Relaxed surfaces of ZrAs3 (Pnma)

Miller indices refer to the conventional cell with roughly a = 6.8 Å, b = 3.7 Å, c = 62.3 Å. A slab's termination, or an adsorbate's site, needn't be the most stable one. Unless it was free, the lattice is the bulk crystal's, which may come from another functional.

A (001) slab (60 As and 20 Zr atoms), relaxed in r2SCAN+D4 with the first 68 atoms held:
80
Lattice="3.6678 0 0 0 6.6788 0 0 0 79.8762" pbc="T T F"
As 2.751 2.291 12.118
As 0.917 3.907 12.891
As 2.751 5.862 13.871
Zr 0.917 1.28 13.978
Zr 0.917 4.62 15.604
As 2.751 2.532 15.722
As 0.917 0.573 16.689
As 2.751 5.647 17.469
As 0.917 3.682 18.442
Zr 2.751 1.593 18.556
Zr 2.751 4.932 20.177
As 0.917 0.343 20.291
As 2.751 2.308 21.264
As 0.917 3.913 22.045
As 2.751 5.871 23.011
Zr 0.917 1.281 23.129
Zr 0.917 4.619 24.755
As 2.751 2.523 24.862
As 0.917 0.567 25.842
As 2.751 5.63 26.615
As 0.917 3.689 27.594
Zr 2.751 1.605 27.734
Zr 2.751 4.941 29.276
As 0.917 0.381 29.408
As 2.751 2.345 30.615
As 0.917 3.97 31.233
As 0.917 1.591 33.684
As 2.751 4.976 33.73
As 2.751 2.732 34.969
As 0.917 6.095 35.038
As 2.751 0.584 37.359
As 0.917 3.947 37.428
As 0.917 1.703 38.667
As 2.751 5.088 38.713
As 2.751 2.709 41.164
As 0.917 4.334 41.782
As 2.751 6.298 42.989
Zr 0.917 1.738 43.121
Zr 0.917 5.073 44.662
As 2.751 2.99 44.803
As 0.917 1.049 45.781
As 2.751 6.112 46.555
As 0.917 4.156 47.535
Zr 2.751 2.06 47.641
Zr 2.751 5.398 49.267
As 0.917 0.808 49.386
As 2.751 2.766 50.352
As 0.917 4.371 51.133
As 2.751 6.336 52.106
Zr 0.917 1.746 52.22
Zr 0.917 5.086 53.84
As 2.751 2.997 53.954
As 0.917 1.032 54.928
As 2.751 6.106 55.708
As 0.917 4.147 56.674
Zr 2.751 2.059 56.793
Zr 2.751 5.399 58.419
As 0.917 0.817 58.526
As 2.751 2.772 59.506
As 0.917 4.388 60.279
As 2.751 6.329 61.258
Zr 0.917 1.734 61.398
Zr 0.917 5.077 62.939
As 2.751 2.958 63.071
As 0.917 0.994 64.279
As 2.751 6.048 64.897
As 2.751 1.748 67.348
As 0.917 5.042 67.394
As 0.917 0.639 7.475
As 2.751 5.727 8.109
As 0.917 3.734 9.318
Zr 2.751 1.598 9.452
Zr 2.751 4.95 11
As 0.917 0.353 11.141
As 0.917 0.605 68.626
As 2.751 3.931 68.706
As 0.917 2.71 71.038
As 2.751 6.036 71.032
As 2.751 1.583 72.331
As 0.917 4.921 72.334

A (001) slab (60 As and 20 Zr atoms), relaxed in r2SCAN+D4:
80
Lattice="3.6678 0 0 0 6.6788 0 0 0 80.0066" pbc="T T F"
As 2.751 0.697 7.442
As 0.917 4.046 7.531
As 0.917 1.797 8.779
As 2.751 5.202 8.823
As 2.751 2.726 11.292
As 0.917 4.329 11.926
As 2.751 6.307 13.134
Zr 0.917 1.746 13.263
Zr 0.917 5.086 14.809
As 2.751 3.002 14.941
As 0.917 1.06 15.928
As 2.751 6.12 16.703
As 0.917 4.164 17.682
Zr 2.751 2.069 17.789
Zr 2.751 5.406 19.414
As 0.917 0.815 19.532
As 2.751 2.772 20.499
As 0.917 4.379 21.278
As 2.751 6.344 22.254
Zr 0.917 1.754 22.366
Zr 0.917 5.092 23.987
As 2.751 3.004 24.099
As 0.917 1.039 25.074
As 2.751 6.111 25.853
As 0.917 4.153 26.821
Zr 2.751 2.064 26.939
Zr 2.751 5.406 28.563
As 0.917 0.821 28.671
As 2.751 2.777 29.65
As 0.917 4.393 30.423
As 2.751 6.337 31.402
Zr 0.917 1.741 31.542
Zr 0.917 5.085 33.084
As 2.751 2.965 33.218
As 0.917 1.001 34.421
As 2.751 6.057 35.044
As 2.751 1.753 37.486
As 0.917 5.047 37.53
As 0.917 0.612 38.77
As 2.751 3.928 38.838
As 0.917 2.751 41.168
As 2.751 6.067 41.237
As 2.751 1.632 42.476
As 0.917 4.925 42.521
As 0.917 0.621 44.962
As 2.751 5.678 45.586
As 0.917 3.714 46.788
Zr 2.751 1.593 46.922
Zr 2.751 4.938 48.464
As 0.917 0.342 48.605
As 2.751 2.285 49.583
As 0.917 3.902 50.357
As 2.751 5.858 51.336
Zr 0.917 1.272 51.443
Zr 0.917 4.614 53.068
As 2.751 2.526 53.186
As 0.917 0.568 54.154
As 2.751 5.64 54.933
As 0.917 3.675 55.908
Zr 2.751 1.587 56.02
Zr 2.751 4.925 57.641
As 0.917 0.335 57.752
As 2.751 2.299 58.729
As 0.917 3.907 59.508
As 2.751 5.864 60.475
Zr 0.917 1.273 60.593
Zr 0.917 4.61 62.218
As 2.751 2.515 62.324
As 0.917 0.559 63.304
As 2.751 5.619 64.079
As 0.917 3.676 65.066
Zr 2.751 1.593 65.198
Zr 2.751 4.933 66.743
As 0.917 0.372 66.873
As 2.751 2.35 68.08
As 0.917 3.953 68.715
As 0.917 1.477 71.184
As 2.751 4.882 71.228
As 2.751 2.633 72.475
As 0.917 5.981 72.565
